Relaxed structures from a DFT study of an adatom of Na on free-standing monolayer 2H-WSe2

They can include metastable forms and reference structures, such as a clean host or a free molecule. Learned potentials proposed many of the starting structures, and made any amorphous part.

A slab (NaSe72W36, charge -1, net moment 2 μB), relaxed in r2SCAN+rVV10:
109
Lattice="19.7951 0 0 -9.8975 17.143 0 0 0 19" pbc="T T F"
Se 0.003 1.895 6.728
Se 3.303 1.905 6.72
Se 6.601 1.907 6.716
Se 9.9 1.905 6.713
Se 13.198 1.907 6.717
Se 16.497 1.905 6.72
Se -1.649 4.755 6.724
Se 1.653 4.755 6.723
Se 4.954 4.761 6.717
Se 8.251 4.762 6.713
Se 11.548 4.762 6.713
Se 14.846 4.761 6.716
Se -3.297 7.617 6.716
Se 0.002 7.616 6.716
Se 3.301 7.618 6.716
Se 6.601 7.618 6.713
Se 9.9 7.618 6.713
Se 13.198 7.618 6.713
Se -4.947 10.476 6.716
Se -1.648 10.476 6.714
Se 1.652 10.475 6.715
Se 4.952 10.476 6.716
Se 8.252 10.474 6.716
Se 11.547 10.474 6.717
Se -6.602 13.336 6.723
Se -3.299 13.334 6.716
Se 0.003 13.334 6.715
Se 3.303 13.335 6.716
Se 6.607 13.335 6.724
Se 9.899 13.332 6.72
Se -8.254 16.194 6.728
Se -4.951 16.194 6.724
Se -1.648 16.191 6.716
Se 1.653 16.191 6.716
Se 4.956 16.194 6.723
Se 8.258 16.196 6.727
W 0.001 -0.001 8.403
W 3.299 0.008 8.388
W 6.604 0.004 8.38
W 9.9 0.001 8.377
W 13.196 0.003 8.38
W 16.5 0.007 8.388
W 1.658 2.852 8.388
W 4.956 2.859 8.381
W 8.252 2.86 8.377
W 11.547 2.859 8.377
W 14.844 2.861 8.381
W 18.142 2.85 8.388
W 0.003 5.713 8.383
W 3.305 5.715 8.38
W 6.604 5.715 8.377
W 9.899 5.714 8.376
W 13.196 5.715 8.377
W 16.492 5.715 8.38
W -4.948 8.57 8.377
W -1.647 8.572 8.378
W 1.651 8.571 8.378
W 4.953 8.571 8.377
W 8.251 8.568 8.377
W 11.549 8.568 8.377
W -3.297 11.429 8.378
W 0.002 11.428 8.377
W 3.301 11.429 8.378
W 6.602 11.422 8.38
W 9.899 11.423 8.381
W 13.197 11.424 8.38
W -4.948 14.286 8.383
W -1.647 14.285 8.378
W 1.652 14.285 8.378
W 4.951 14.286 8.383
W 8.258 14.286 8.388
W 11.542 14.283 8.388
Se 6.606 1.908 10.043
Se 9.9 1.906 10.041
Se 13.194 1.908 10.042
Se -1.652 4.768 10.044
Se 1.656 4.767 10.044
Se 4.957 4.764 10.042
Se 8.252 4.763 10.041
Se 11.547 4.762 10.04
Se 14.843 4.765 10.043
Se -3.298 7.62 10.04
Se 0.002 7.621 10.042
Se 3.302 7.621 10.04
Se 6.602 7.618 10.042
Se 9.9 7.617 10.04
Se 13.197 7.618 10.042
Se -4.945 10.474 10.04
Se -1.647 10.477 10.04
Se 1.651 10.476 10.04
Se 4.95 10.474 10.04
Se 8.25 10.469 10.043
Se 11.549 10.47 10.042
Se -6.594 13.327 10.044
Se -3.295 13.332 10.042
Se 0.003 13.333 10.04
Se 3.3 13.332 10.042
Se 6.597 13.326 10.044
Se -4.939 16.191 10.044
Se -1.646 16.19 10.04
Se 1.65 16.19 10.04
Se 4.944 16.191 10.044
Se 0.003 1.922 10.06
Se 3.311 1.91 10.057
Se 16.489 1.909 10.057
Se 9.9 13.322 10.057
Se -8.231 16.181 10.06
Se 8.235 16.182 10.061
Na 0.003 0.001 12.287

A slab (NaSe72W36, charge -1), relaxed in HSE06:
109
Lattice="19.7233 0 0 -9.8616 17.0809 0 0 0 19" pbc="T T F"
Se 0 1.873 6.659
Se 3.281 1.894 6.689
Se 6.574 1.901 6.663
Se 9.862 1.9 6.667
Se 13.15 1.901 6.662
Se 16.443 1.894 6.689
Se -1.644 4.732 6.675
Se 1.644 4.732 6.675
Se 4.934 4.742 6.663
Se 8.22 4.746 6.662
Se 11.504 4.746 6.662
Se 14.79 4.742 6.662
Se -3.287 7.588 6.665
Se 0 7.586 6.669
Se 3.288 7.588 6.665
Se 6.577 7.59 6.667
Se 9.862 7.59 6.662
Se 13.147 7.59 6.667
Se -4.934 10.44 6.665
Se -1.643 10.438 6.663
Se 1.644 10.438 6.663
Se 4.935 10.44 6.665
Se 8.222 10.437 6.663
Se 11.502 10.437 6.663
Se -6.586 13.291 6.675
Se -3.292 13.288 6.669
Se 0 13.285 6.663
Se 3.292 13.288 6.669
Se 6.586 13.291 6.675
Se 9.861 13.293 6.689
Se -8.24 16.144 6.659
Se -4.942 16.139 6.675
Se -1.647 16.134 6.665
Se 1.647 16.134 6.665
Se 4.942 16.139 6.675
Se 8.24 16.145 6.658
W 6.577 0.009 8.328
W 13.147 0.01 8.328
W -1.612 2.835 8.34
W 1.612 2.835 8.34
W 4.952 2.858 8.328
W 8.213 2.851 8.325
W 11.511 2.851 8.325
W 14.772 2.859 8.327
W 0 5.684 8.33
W 3.297 5.691 8.328
W 6.576 5.687 8.325
W 9.862 5.694 8.324
W 13.148 5.687 8.325
W 16.427 5.691 8.328
W -4.926 8.543 8.325
W -1.648 8.542 8.325
W 1.648 8.542 8.325
W 4.926 8.543 8.325
W 8.225 8.543 8.325
W 11.499 8.543 8.325
W -3.288 11.383 8.325
W 0 11.387 8.324
W 3.288 11.383 8.325
W 6.582 11.38 8.328
W 9.862 11.364 8.328
W 13.142 11.381 8.328
W -4.939 14.239 8.33
W -1.64 14.237 8.325
W 1.64 14.237 8.325
W 4.939 14.239 8.33
W -8.213 14.267 8.34
W 8.213 14.269 8.34
W -6.601 17.06 8.34
W 0 17.075 8.324
W 6.602 17.059 8.34
W 0 0 8.356
Se 0 1.897 10.037
Se 3.289 1.899 9.992
Se 6.578 1.903 9.992
Se 9.862 1.901 9.983
Se 13.145 1.903 9.992
Se 16.434 1.899 9.992
Se -1.647 4.749 9.992
Se 1.648 4.749 9.992
Se 4.937 4.745 9.992
Se 8.221 4.746 9.987
Se 11.503 4.746 9.987
Se 14.786 4.745 9.992
Se -3.288 7.591 9.986
Se 0 7.591 9.985
Se 3.288 7.591 9.986
Se 6.577 7.59 9.983
Se 9.862 7.588 9.987
Se 13.147 7.59 9.983
Se -4.931 10.438 9.986
Se -1.642 10.439 9.986
Se 1.643 10.439 9.986
Se 4.932 10.438 9.986
Se 8.221 10.432 9.992
Se 11.503 10.433 9.992
Se -6.572 13.28 9.992
Se -3.288 13.285 9.985
Se 0 13.284 9.986
Se 3.288 13.286 9.985
Se 6.573 13.28 9.991
Se 9.861 13.283 9.992
Se -8.219 16.132 10.037
Se -4.925 16.133 9.991
Se -1.643 16.133 9.986
Se 1.644 16.133 9.986
Se 4.925 16.133 9.992
Se 8.219 16.133 10.037
Na 0.001 -0.001 12.342

A slab (NaSe72W36, charge +1), relaxed in r2SCAN+rVV10:
109
Lattice="19.7951 0 0 -9.8975 17.143 0 0 0 19" pbc="T T F"
Se 3.304 1.906 6.736
Se 6.6 1.906 6.731
Se 9.899 1.906 6.729
Se 13.197 1.907 6.732
Se 16.493 1.907 6.737
Se -1.652 4.761 6.734
Se 1.652 4.76 6.734
Se 4.952 4.761 6.731
Se 8.25 4.762 6.728
Se 11.547 4.762 6.729
Se 14.844 4.762 6.732
Se -3.301 7.619 6.729
Se 0 7.617 6.73
Se 3.3 7.618 6.729
Se 6.6 7.618 6.728
Se 9.898 7.618 6.728
Se 13.195 7.618 6.729
Se -4.95 10.476 6.73
Se -1.65 10.476 6.729
Se 1.65 10.476 6.728
Se 4.949 10.475 6.729
Se 8.249 10.474 6.731
Se 11.546 10.474 6.732
Se -6.6 13.331 6.735
Se -3.3 13.335 6.731
Se 0.001 13.334 6.729
Se 3.301 13.335 6.731
Se 6.6 13.332 6.735
Se 9.898 13.328 6.737
Se -4.948 16.193 6.735
Se -1.648 16.192 6.729
Se 1.651 16.192 6.73
Se 4.95 16.193 6.736
Se 0.001 1.906 6.75
Se -8.246 16.189 6.75
Se 8.247 16.189 6.75
W 0 -0.001 8.409
W 3.31 0.007 8.407
W 6.603 0.002 8.398
W 9.899 0.002 8.395
W 13.194 0.002 8.398
W 16.487 0.007 8.407
W 1.663 2.862 8.406
W 4.954 2.859 8.401
W 8.251 2.859 8.395
W 11.546 2.859 8.396
W 14.843 2.86 8.402
W 18.135 2.863 8.407
W -3.302 5.716 8.398
W 0 5.713 8.399
W 3.303 5.716 8.397
W 6.601 5.714 8.395
W 9.898 5.714 8.395
W 13.194 5.715 8.396
W -4.95 8.571 8.395
W -1.651 8.571 8.395
W 1.651 8.571 8.394
W 4.95 8.57 8.394
W 8.248 8.568 8.395
W 11.546 8.569 8.396
W -3.3 11.428 8.395
W 0 11.429 8.394
W 3.3 11.428 8.395
W 6.598 11.424 8.398
W 9.897 11.422 8.402
W 13.197 11.424 8.398
W -4.949 14.286 8.4
W -1.649 14.287 8.395
W 1.65 14.287 8.395
W 4.95 14.286 8.4
W 8.25 14.273 8.407
W 11.547 14.272 8.407
Se 0.001 1.925 10.063
Se 3.312 1.911 10.072
Se 6.606 1.907 10.064
Se 9.898 1.906 10.061
Se 13.191 1.907 10.064
Se 16.486 1.912 10.072
Se -1.655 4.773 10.066
Se 1.655 4.773 10.066
Se 4.955 4.767 10.063
Se 8.25 4.763 10.061
Se 11.546 4.763 10.062
Se 14.841 4.768 10.064
Se -3.301 7.622 10.061
Se 0 7.622 10.061
Se 3.301 7.622 10.06
Se 6.599 7.618 10.061
Se 9.897 7.616 10.061
Se 13.196 7.619 10.061
Se -4.947 10.473 10.061
Se -1.649 10.477 10.06
Se 1.649 10.476 10.06
Se 4.946 10.473 10.061
Se 8.245 10.468 10.064
Se 11.549 10.469 10.064
Se -6.591 13.323 10.067
Se -3.296 13.332 10.061
Se 0.001 13.333 10.06
Se 3.297 13.332 10.061
Se 6.592 13.322 10.066
Se 9.898 13.319 10.072
Se -8.229 16.179 10.063
Se -4.936 16.19 10.066
Se -1.645 16.191 10.061
Se 1.647 16.191 10.062
Se 4.938 16.189 10.066
Se 8.23 16.179 10.063
Na 0.004 -0.001 12.272

A slab (NaSe72W36, charge +1), relaxed in r2SCAN+rVV10:
109
Lattice="19.7951 0 0 -9.8975 17.143 0 0 0 19" pbc="T T F"
Se 0.006 1.906 6.725
Se 3.302 1.907 6.714
Se 6.6 1.906 6.71
Se 9.898 1.906 6.71
Se 13.195 1.907 6.714
Se 16.492 1.907 6.726
Se -1.649 4.762 6.715
Se 1.654 4.762 6.715
Se 4.951 4.762 6.711
Se 8.248 4.762 6.709
Se 11.546 4.762 6.711
Se 14.842 4.762 6.714
Se -3.3 7.617 6.711
Se 0.002 7.618 6.712
Se 3.301 7.619 6.71
Se 6.599 7.618 6.709
Se 9.897 7.618 6.709
Se 13.195 7.619 6.71
Se -4.949 10.475 6.709
Se -1.648 10.475 6.709
Se 1.651 10.476 6.71
Se 4.95 10.475 6.711
Se 8.248 10.474 6.711
Se 11.546 10.474 6.71
Se -6.598 13.332 6.711
Se -3.298 13.333 6.709
Se 0.002 13.334 6.71
Se 3.302 13.333 6.713
Se 6.601 13.33 6.715
Se 9.897 13.328 6.714
Se -8.246 16.189 6.715
Se -4.948 16.192 6.712
Se -1.648 16.191 6.71
Se 1.652 16.192 6.713
Se 4.95 16.19 6.717
Se 8.25 16.185 6.726
W 3.302 0.002 8.38
W 6.6 0.001 8.376
W 9.898 0.001 8.376
W 13.197 0.002 8.382
W -1.648 2.865 8.383
W 1.664 2.864 8.385
W 4.954 2.858 8.378
W 8.249 2.858 8.376
W 11.544 2.859 8.379
W 14.833 2.865 8.385
W 0.003 5.715 8.38
W 3.304 5.716 8.378
W 6.6 5.715 8.376
W 9.896 5.714 8.376
W 13.193 5.717 8.378
W 16.493 5.714 8.38
W -1.649 8.571 8.376
W 1.652 8.571 8.376
W 4.951 8.57 8.376
W 8.248 8.569 8.376
W 11.546 8.57 8.376
W 14.844 8.571 8.376
W -6.599 11.426 8.376
W -3.299 11.428 8.375
W 0.001 11.428 8.375
W 3.3 11.427 8.377
W 6.599 11.424 8.379
W 9.898 11.423 8.379
W -8.247 14.282 8.38
W -4.948 14.285 8.376
W -1.648 14.286 8.375
W 1.651 14.286 8.377
W 4.951 14.283 8.382
W 8.249 14.271 8.386
W -9.889 17.138 8.383
W 6.594 17.139 8.384
Se 0.012 1.91 10.041
Se 3.313 1.905 10.047
Se 6.603 1.905 10.042
Se 9.894 1.905 10.043
Se 13.185 1.906 10.048
Se 16.487 1.912 10.04
Se -1.65 4.772 10.046
Se 1.657 4.772 10.047
Se 4.954 4.764 10.043
Se 8.248 4.762 10.042
Se 11.543 4.764 10.043
Se 14.839 4.773 10.047
Se -3.301 7.623 10.042
Se 0.002 7.623 10.042
Se 3.302 7.621 10.043
Se 6.599 7.618 10.042
Se 9.897 7.618 10.042
Se 13.194 7.622 10.042
Se -4.948 10.476 10.04
Se -1.649 10.477 10.04
Se 1.65 10.476 10.041
Se 4.948 10.472 10.043
Se 8.249 10.47 10.044
Se 11.549 10.472 10.042
Se -6.594 13.329 10.042
Se -3.297 13.333 10.04
Se 0 13.333 10.041
Se 3.297 13.33 10.044
Se 6.595 13.321 10.048
Se 9.905 13.321 10.047
Se -8.237 16.184 10.046
Se -4.943 16.189 10.042
Se -1.649 16.19 10.041
Se 1.646 16.19 10.043
Se 4.942 16.186 10.048
Se 8.251 16.177 10.042
Na 18.122 0.956 12.291

A slab (NaSe72W36, charge +1), relaxed in HSE06:
109
Lattice="19.7233 0 0 -9.8616 17.0809 0 0 0 19" pbc="T T F"
Se 0 1.9 6.745
Se 3.291 1.899 6.732
Se 6.575 1.899 6.725
Se 9.862 1.899 6.72
Se 13.149 1.899 6.724
Se 16.433 1.899 6.731
Se -1.645 4.743 6.729
Se 1.647 4.743 6.729
Se 4.933 4.744 6.725
Se 8.219 4.745 6.72
Se 11.505 4.745 6.72
Se 14.791 4.744 6.724
Se -3.288 7.59 6.72
Se 0.001 7.588 6.723
Se 3.289 7.59 6.721
Se 6.576 7.59 6.721
Se 9.862 7.591 6.72
Se 13.148 7.59 6.72
Se -4.932 10.437 6.72
Se -1.644 10.437 6.719
Se 1.645 10.437 6.719
Se 4.933 10.437 6.721
Se 8.22 10.437 6.725
Se 11.504 10.437 6.724
Se -6.577 13.284 6.729
Se -3.289 13.286 6.722
Se 0 13.285 6.719
Se 3.29 13.286 6.722
Se 6.577 13.284 6.729
Se 9.862 13.281 6.732
Se -8.216 16.13 6.744
Se -4.931 16.134 6.729
Se -1.644 16.133 6.721
Se 1.644 16.133 6.72
Se 4.932 16.134 6.729
Se 8.217 16.13 6.744
W 0 -0.001 8.399
W 3.298 0.007 8.398
W 6.578 0.001 8.387
W 9.862 0.001 8.383
W 13.146 0.001 8.387
W 16.426 0.007 8.398
W 4.936 2.849 8.392
W 8.22 2.848 8.384
W 11.504 2.848 8.384
W 14.788 2.849 8.391
W 1.655 2.852 8.398
W 18.069 2.852 8.398
W -3.29 5.696 8.387
W 0.001 5.693 8.39
W 3.291 5.696 8.388
W 6.577 5.694 8.385
W 9.862 5.693 8.383
W 13.147 5.694 8.384
W -4.931 8.539 8.382
W -1.644 8.54 8.382
W 1.645 8.54 8.383
W 4.933 8.539 8.383
W 8.219 8.538 8.384
W 11.505 8.538 8.384
W -6.573 11.383 8.387
W -3.287 11.386 8.382
W 0.001 11.387 8.38
W 3.288 11.386 8.383
W 6.574 11.383 8.388
W 9.862 11.382 8.392
W -4.931 14.234 8.389
W -1.643 14.234 8.382
W 1.644 14.234 8.382
W 4.932 14.234 8.389
W 8.219 14.221 8.398
W 11.505 14.221 8.398
Se 0 1.917 10.05
Se 6.583 1.899 10.05
Se 9.862 1.898 10.046
Se 13.141 1.899 10.049
Se 8.221 4.745 10.046
Se 11.504 4.745 10.046
Se 14.787 4.751 10.049
Se -3.288 7.596 10.046
Se 0 7.596 10.046
Se 3.289 7.596 10.047
Se 6.576 7.591 10.046
Se 9.862 7.588 10.046
Se 13.149 7.591 10.045
Se -4.927 10.434 10.046
Se -1.642 10.438 10.043
Se 1.643 10.439 10.044
Se 4.928 10.435 10.047
Se 8.216 10.43 10.05
Se 11.509 10.43 10.05
Se -3.283 13.282 10.046
Se 0 13.283 10.043
Se 3.283 13.283 10.046
Se -8.201 16.122 10.05
Se -1.639 16.13 10.046
Se 1.639 16.13 10.046
Se 8.201 16.122 10.05
Se 3.301 1.905 10.059
Se 16.423 1.905 10.059
Se -1.649 4.757 10.053
Se 1.649 4.757 10.053
Se 4.937 4.751 10.05
Se -6.566 13.274 10.053
Se 6.567 13.274 10.053
Se 9.862 13.27 10.059
Se -4.917 16.13 10.053
Se 4.918 16.13 10.053
Na 0.001 -0.001 12.281

A slab (NaSe72W36, charge +1), relaxed in HSE06:
109
Lattice="19.7233 0 0 -9.8616 17.0809 0 0 0 19" pbc="T T F"
Se 0.004 1.901 6.723
Se 3.288 1.901 6.71
Se 6.575 1.899 6.701
Se 9.862 1.899 6.701
Se 13.148 1.901 6.709
Se 16.432 1.901 6.723
Se -1.644 4.744 6.712
Se 1.647 4.744 6.71
Se 4.932 4.745 6.703
Se 8.218 4.745 6.7
Se 11.505 4.745 6.703
Se 14.79 4.744 6.71
Se -3.288 7.589 6.704
Se 0.001 7.589 6.704
Se 3.288 7.591 6.701
Se 6.575 7.591 6.699
Se 9.861 7.591 6.7
Se 13.148 7.591 6.702
Se -4.932 10.437 6.7
Se -1.644 10.437 6.699
Se 1.645 10.437 6.699
Se 4.932 10.437 6.701
Se 8.218 10.437 6.703
Se 11.504 10.437 6.702
Se -6.577 13.285 6.704
Se -3.289 13.286 6.699
Se 0.001 13.285 6.698
Se 3.29 13.285 6.703
Se 6.577 13.283 6.709
Se 9.86 13.283 6.71
Se -8.218 16.132 6.712
Se -4.933 16.134 6.704
Se -1.644 16.133 6.699
Se 1.645 16.134 6.703
Se 4.931 16.132 6.711
Se 8.218 16.126 6.722
W 3.289 0.002 8.372
W 6.576 0.001 8.364
W 9.86 0.001 8.363
W 13.147 0.002 8.371
W 4.935 2.848 8.368
W 8.218 2.848 8.363
W 11.501 2.848 8.368
W -1.644 2.854 8.377
W 1.656 2.854 8.379
W 14.78 2.854 8.379
W 0.002 5.694 8.372
W 3.291 5.696 8.368
W 6.576 5.694 8.363
W 9.86 5.694 8.363
W 13.145 5.696 8.368
W 16.434 5.694 8.372
W -4.932 8.541 8.364
W -1.643 8.54 8.364
W 1.645 8.541 8.363
W 4.932 8.54 8.363
W 8.218 8.539 8.363
W 11.504 8.54 8.363
W -6.575 11.386 8.364
W -3.287 11.387 8.361
W 0 11.387 8.36
W 3.288 11.385 8.363
W 6.574 11.383 8.367
W 9.862 11.383 8.368
W -8.218 14.232 8.372
W -4.931 14.234 8.364
W -1.644 14.234 8.36
W 1.644 14.234 8.363
W 4.931 14.231 8.371
W 8.218 14.22 8.379
W -9.855 17.077 8.377
W 6.568 17.077 8.376
Se 0.01 1.903 10.03
Se 3.303 1.899 10.035
Se 6.58 1.898 10.027
Se 9.857 1.897 10.027
Se 13.134 1.899 10.035
Se 16.425 1.903 10.03
Se 4.937 4.748 10.029
Se 8.218 4.746 10.026
Se 11.5 4.748 10.029
Se -1.644 4.757 10.035
Se 1.652 4.757 10.035
Se 14.784 4.757 10.035
Se -3.289 7.598 10.028
Se 0.002 7.598 10.028
Se 3.29 7.596 10.027
Se 6.575 7.591 10.025
Se 9.861 7.591 10.026
Se 13.146 7.596 10.027
Se -4.929 10.439 10.025
Se -1.643 10.44 10.023
Se 1.642 10.439 10.024
Se 4.928 10.434 10.026
Se 8.218 10.432 10.028
Se 11.508 10.434 10.027
Se -6.569 13.28 10.028
Se -3.285 13.284 10.023
Se -0.002 13.284 10.022
Se 3.282 13.28 10.027
Se 6.568 13.271 10.034
Se 9.868 13.271 10.035
Se -8.208 16.125 10.035
Se -4.924 16.13 10.028
Se -1.643 16.13 10.024
Se 1.637 16.129 10.027
Se 4.92 16.125 10.034
Se 8.217 16.12 10.03
Na 18.09 0.956 12.302

A slab (NaSe72W36, net moment 1 μB), relaxed in HSE06:
109
Lattice="19.7233 0 0 -9.8616 17.0809 0 0 0 19" pbc="T T F"
Se 0.013 1.886 6.807
Se 3.311 1.911 6.764
Se 6.583 1.9 6.773
Se 9.866 1.898 6.767
Se 13.149 1.897 6.771
Se 16.435 1.895 6.771
Se -1.642 4.738 6.774
Se 1.647 4.748 6.767
Se 8.222 4.746 6.766
Se 11.507 4.745 6.767
Se 14.794 4.741 6.773
Se 4.938 4.751 6.773
Se -3.286 7.59 6.769
Se 0.001 7.59 6.77
Se 3.288 7.592 6.768
Se 6.577 7.594 6.766
Se 9.863 7.592 6.767
Se 13.15 7.592 6.766
Se -4.931 10.439 6.769
Se -1.644 10.438 6.766
Se 1.643 10.438 6.768
Se 4.928 10.436 6.767
Se 8.218 10.439 6.77
Se 11.503 10.441 6.773
Se -6.579 13.29 6.774
Se -3.288 13.286 6.771
Se -0.001 13.284 6.768
Se 3.285 13.284 6.768
Se 6.574 13.281 6.778
Se 9.859 13.285 6.771
Se -8.221 16.149 6.808
Se -4.925 16.133 6.767
Se -1.642 16.132 6.769
Se 1.641 16.13 6.767
Se 4.927 16.133 6.778
Se 8.189 16.115 6.754
W 3.336 0.04 8.437
W 9.863 0.001 8.429
W 13.138 -0.001 8.432
W 16.433 0.004 8.439
W 11.505 2.848 8.429
W 14.793 2.841 8.435
W 18.058 2.849 8.439
W 1.702 2.867 8.436
W 4.941 2.852 8.435
W 8.228 2.851 8.43
W -3.286 5.694 8.432
W 0.003 5.693 8.434
W 3.285 5.698 8.432
W 6.584 5.7 8.429
W 9.863 5.694 8.428
W 13.148 5.697 8.429
W -1.643 8.542 8.429
W 1.644 8.541 8.429
W 4.933 8.541 8.429
W 8.22 8.539 8.429
W 11.508 8.537 8.429
W 14.791 8.539 8.429
W -6.573 11.388 8.432
W -3.285 11.387 8.43
W -0.003 11.385 8.429
W 3.286 11.387 8.429
W 6.568 11.378 8.431
W 9.857 11.39 8.435
W -4.93 14.237 8.435
W -1.642 14.234 8.43
W 1.643 14.232 8.43
W 4.923 14.229 8.435
W 8.22 14.229 8.439
W 11.497 14.214 8.44
W 9.781 17.035 8.445
W -3.284 17.076 8.432
Se 0.011 1.911 10.077
Se 3.319 1.916 10.11
Se 6.59 1.9 10.091
Se 9.866 1.898 10.091
Se 13.143 1.898 10.093
Se 16.426 1.902 10.107
Se -1.645 4.749 10.095
Se 8.223 4.747 10.091
Se 11.506 4.746 10.09
Se 14.79 4.747 10.09
Se 1.65 4.758 10.101
Se 4.941 4.756 10.09
Se -3.287 7.593 10.09
Se 0.001 7.595 10.091
Se 3.289 7.595 10.091
Se 6.577 7.595 10.091
Se 9.863 7.591 10.09
Se 13.15 7.592 10.092
Se -4.929 10.437 10.09
Se -1.644 10.438 10.091
Se 1.642 10.438 10.09
Se 4.926 10.434 10.092
Se 8.215 10.433 10.092
Se 11.506 10.435 10.09
Se -6.571 13.281 10.095
Se -3.284 13.284 10.091
Se -0.001 13.283 10.09
Se 3.281 13.281 10.094
Se 6.566 13.273 10.091
Se 9.86 13.274 10.106
Se -8.201 16.135 10.076
Se -4.916 16.13 10.102
Se -1.639 16.131 10.092
Se 1.638 16.129 10.093
Se 4.916 16.13 10.091
Se 8.171 16.104 10.128
Na 0.007 0.003 12.246

A slab (NaSe72W36, charge +1), relaxed in rev-vdW-DF2:
109
Lattice="19.8263 0 0 -9.9132 17.1701 0 0 0 19" pbc="T T F"
Se 0 1.91 6.718
Se 3.308 1.909 6.705
Se 6.61 1.909 6.699
Se 9.914 1.909 6.695
Se 13.218 1.909 6.699
Se 16.519 1.91 6.705
Se -1.655 4.769 6.702
Se 1.655 4.768 6.703
Se 4.959 4.768 6.699
Se 8.262 4.769 6.694
Se 11.565 4.77 6.695
Se 14.868 4.769 6.699
Se -3.306 7.631 6.696
Se 0 7.628 6.698
Se 3.306 7.63 6.695
Se 6.61 7.63 6.695
Se 9.913 7.63 6.695
Se 13.216 7.631 6.695
Se -4.958 10.492 6.696
Se -1.653 10.493 6.695
Se 1.653 10.492 6.694
Se 4.958 10.492 6.696
Se 8.262 10.491 6.699
Se 11.564 10.491 6.699
Se 9.913 13.35 6.705
Se -6.61 13.352 6.703
Se -3.306 13.356 6.698
Se 0.001 13.355 6.695
Se 3.307 13.356 6.698
Se 6.611 13.352 6.703
Se -8.259 16.214 6.718
Se -4.956 16.218 6.703
Se -1.651 16.218 6.696
Se 1.653 16.218 6.696
Se 4.957 16.218 6.704
Se 8.259 16.214 6.718
W 0 -0.001 8.392
W 3.316 0.008 8.391
W 6.613 0.001 8.381
W 9.914 0.002 8.378
W 13.215 0.002 8.382
W 16.512 0.008 8.391
W 1.665 2.867 8.391
W 4.962 2.863 8.385
W 8.264 2.863 8.378
W 11.564 2.864 8.379
W 14.866 2.865 8.386
W 18.162 2.868 8.391
W -3.308 5.726 8.381
W 0 5.722 8.383
W 3.309 5.725 8.381
W 6.612 5.723 8.378
W 9.914 5.723 8.377
W 13.215 5.724 8.378
W -4.958 8.584 8.377
W -1.653 8.585 8.377
W 1.654 8.584 8.377
W 4.958 8.583 8.377
W 8.262 8.582 8.378
W 11.565 8.582 8.379
W -3.305 11.446 8.377
W 0 11.447 8.376
W 3.305 11.446 8.377
W 6.609 11.442 8.382
W 9.913 11.44 8.386
W 13.218 11.442 8.382
W -4.957 14.308 8.384
W -1.651 14.309 8.378
W 1.653 14.309 8.378
W 4.958 14.309 8.384
W 8.262 14.295 8.391
W 11.565 14.294 8.391
Se 0 1.928 10.06
Se 3.317 1.915 10.072
Se 6.618 1.909 10.063
Se 9.914 1.909 10.06
Se 13.21 1.91 10.064
Se 16.51 1.916 10.072
Se -1.658 4.782 10.067
Se 1.658 4.781 10.066
Se 4.963 4.775 10.063
Se 8.264 4.77 10.06
Se 11.564 4.771 10.06
Se 14.864 4.776 10.063
Se -3.306 7.635 10.06
Se 0 7.635 10.06
Se 3.306 7.634 10.06
Se 6.61 7.63 10.06
Se 9.913 7.628 10.06
Se 13.217 7.631 10.06
Se -4.954 10.489 10.061
Se -1.651 10.493 10.058
Se 1.652 10.493 10.058
Se 4.954 10.489 10.061
Se 8.258 10.484 10.064
Se 11.568 10.484 10.064
Se -6.601 13.343 10.067
Se 6.601 13.343 10.067
Se 9.913 13.339 10.072
Se -3.3 13.353 10.06
Se 0.001 13.353 10.058
Se 3.301 13.352 10.06
Se -8.243 16.205 10.06
Se -4.943 16.215 10.066
Se -1.647 16.216 10.061
Se 1.649 16.216 10.061
Se 4.944 16.215 10.067
Se 8.243 16.205 10.061
Na 0.001 0 12.306
